Computed properties of Ba2TlSbO6 (R-3)

Ba2TlSbO6 was derived from Ba2TlNbO6 (R-3; itself a constructed crystal) by replacing Nb by Sb.

The geometry is from PBEsol (our DFT code, 420 eV cutoff) under symmetry constraints. Values from the hybrid HSE06 (our DFT code) and the machine-learned potential PET-OMAD-S follow a separate relaxation.

Computing times, on virtual CPUs of a shared AMD EPYC server
Method | k-points | One run
PBEsol (our DFT code) | 5×5×5 | 31 s on 1 CPU
r2SCAN (our DFT code) | 5×5×5 | 20 s on 1 CPU
mTASK (VASP) | 5×5×5 | not given
DD-r2SCANH (VASP) | 3×3×3 | not given
HSE06 (our DFT code) | 3×3×3 | 41 s on 1 CPU
PET-OMAD-S | n/a | under 1 s on 1 CPU
One run is the wall time to compute the 10-atom cell from scratch, at fixed geometry with those k-points, plus any analysis of its bands, orbitals and charges, which differs between methods. One run of DD-r2SCANH (VASP) leaves out the run for its permittivity. Semilocal runs correct the energies, forces and stresses of HSE06 (our DFT code) for a coarse k-mesh, and a single run's time leaves them out.

Spin-orbit coupling is left out of the properties listed below, though the crystal holds Sb and Tl. The HSE06 k-mesh is coarse, which can put its gap about 0.05 eV off.

The crystal is trigonal (R-3). Its primitive cell in POSCAR format:
Ba2TlSbO6
1.0
4.7958 1.7254 2.9885
4.7958 -3.4508 0
4.7958 1.7254 -2.9885
O Sb Ba Tl
6 1 2 1
Direct
0.2681 0.6849 0.7861
0.7319 0.3151 0.2139
0.7861 0.2681 0.6849
0.2139 0.7319 0.3151
0.6849 0.7861 0.2681
0.3151 0.2139 0.7319
0.5 0.5 0.5
0.2507 0.2507 0.2507
0.7493 0.7493 0.7493
0 0 0

Tl has 6 O at 2.24 Å; Sb has 6 O at 2.00 Å.

Property | PBEsol | HSE06 | PET-OMAD-S
Band gap (eV) | 0.66 | 1.61 | n/a
Formation energy (eV/atom) | −1.970 | −1.911 | n/a
Volume per atom (Å³) | 14.84 | 14.77 | 14.91
Harmonic-mean electron mass (m_e) | 0.490 | 0.255 | n/a
Harmonic-mean hole mass (m_e) | 1.76 | n/a | n/a
Highest TO phonon at Γ (cm⁻¹) | 670 | 727 | 664

In PBEsol the gap is indirect; the valence edge is mainly O p. The hybrid DD-r2SCANH in the program VASP disagrees on the band gap, giving 2.25 eV.

At 0 K, PBEsol finds it unstable against strain.